Relaxed structures: In0.875Ga0.125As/In0.8125Al0.1875As0.125P0.875 on In0.875Al0.125As(001)

Each layer is strained to the substrate's lattice, and an alloy is one quasirandom cell.

Bulk In0.8125Al0.1875As0.125P0.875, strained in its (001) plane (3 Al, 2 As, 13 In and 14 P atoms), relaxed in r2SCAN+rVV10:
32
Lattice="8.5334 0 0 0 8.5334 0 0 0 11.1751" pbc="T T T"
In 0.023 4.279 0.688
Al 4.238 4.286 0.681
In 4.28 8.508 0.72
In 8.514 8.514 0.725
P 2.242 4.277 1.999
As 6.293 4.377 2.081
P 2.146 8.528 2.114
P 6.379 8.423 2.197
In 6.324 2.129 3.49
In 2.22 2.17 3.461
In 2.174 6.368 3.494
Al 6.365 6.409 3.527
P 8.438 6.397 4.781
As 0.011 2.133 4.871
P 4.367 6.305 4.903
P 4.265 2.232 4.997
Al 4.287 4.288 6.261
In 8.514 4.327 6.284
In 4.28 8.514 6.276
In 8.52 8.47 6.306
P 2.244 4.287 7.567
P 6.289 4.272 7.602
P 2.151 8.519 7.692
P 6.381 8.528 7.728
In 2.171 2.169 9.065
In 6.363 2.174 9.088
In 2.176 6.369 9.071
In 6.354 6.36 9.091
P 0.006 6.395 10.437
P 8.532 2.133 10.466
P 4.268 2.229 10.583
P 4.255 6.299 10.557

A superlattice of the two layers (5 Al, 28 As, 3 Ga, 40 In and 20 P atoms), relaxed in r2SCAN:
96
Lattice="8.5334 0 0 0 8.5334 0 0 0 34.8657" pbc="T T T"
Ga 4.291 4.29 0.717
In 4.276 8.513 0.743
In 8.526 8.466 0.717
In 8.515 4.332 0.751
As 2.241 4.29 2.147
As 6.295 4.276 2.181
As 2.128 8.519 2.243
As 6.408 8.53 2.255
In 2.149 2.161 3.735
In 6.388 2.155 3.741
In 2.161 6.379 3.747
In 6.375 6.384 3.749
As 0 6.39 5.248
As 4.278 2.133 5.301
As 8.524 2.144 5.277
As 4.268 6.402 5.295
In 4.288 4.279 6.822
In 8.511 4.285 6.807
In 4.286 8.521 6.827
In 8.51 8.514 6.813
As 2.138 0.001 8.325
As 2.128 4.265 8.3
As 6.404 4.361 8.387
As 6.389 8.431 8.413
In 2.15 2.148 9.836
In 6.387 2.144 9.831
In 2.145 6.385 9.835
Ga 6.382 6.377 9.834
As 8.431 6.406 11.237
As -0.001 2.119 11.323
As 4.361 6.305 11.306
As 4.272 2.228 11.388
Ga 4.288 4.281 12.776
In 8.517 4.283 12.786
In 4.291 8.515 12.783
In 8.505 8.51 12.826
As 2.236 4.276 14.191
As 6.299 4.262 14.225
As 2.153 8.528 14.301
As 6.376 0.003 14.361
In 2.179 2.163 15.802
In 6.355 2.176 15.832
In 2.172 6.373 15.783
In 6.359 6.356 15.813
As 0.001 2.126 17.303
As 0.009 6.398 17.269
As 4.266 2.228 17.432
As 4.253 6.296 17.375
In 0.025 4.279 18.796
Al 4.234 4.293 18.803
In 4.281 8.498 18.824
In 8.512 8.509 18.847
P 2.241 4.281 20.122
As 6.295 4.383 20.198
P 2.151 8.527 20.233
P 6.374 8.42 20.319
In 6.323 2.132 21.609
In 2.224 2.17 21.584
In 2.176 6.372 21.62
Al 6.364 6.411 21.654
P 8.437 6.397 22.906
As 0.011 2.133 22.989
P 4.368 6.305 23.03
P 4.267 2.235 23.122
Al 4.287 4.289 24.388
In 8.514 4.326 24.406
In 4.281 8.515 24.404
In 8.518 8.472 24.429
P 2.243 4.288 25.694
P 6.29 4.273 25.729
P 2.149 8.521 25.817
P 6.383 8.53 25.855
In 2.171 2.169 27.194
In 6.365 2.175 27.216
In 2.175 6.371 27.198
In 6.357 6.362 27.219
P 8.532 2.133 28.597
P 0.006 6.396 28.569
P 4.269 2.228 28.71
P 4.256 6.301 28.683
In 0.02 4.278 29.995
Al 4.237 4.287 29.979
In 4.28 8.508 30.027
In 8.514 8.514 30.034
P 2.246 4.278 31.299
As 6.288 4.378 31.385
P 2.148 8.531 31.425
P 6.376 8.424 31.51
In 6.324 2.135 32.799
In 2.224 2.178 32.768
In 2.177 6.364 32.796
Al 6.364 6.405 32.835
P 8.439 6.383 34.08
As 0.015 2.148 34.176
P 4.366 6.309 34.214
P 4.265 2.231 34.311
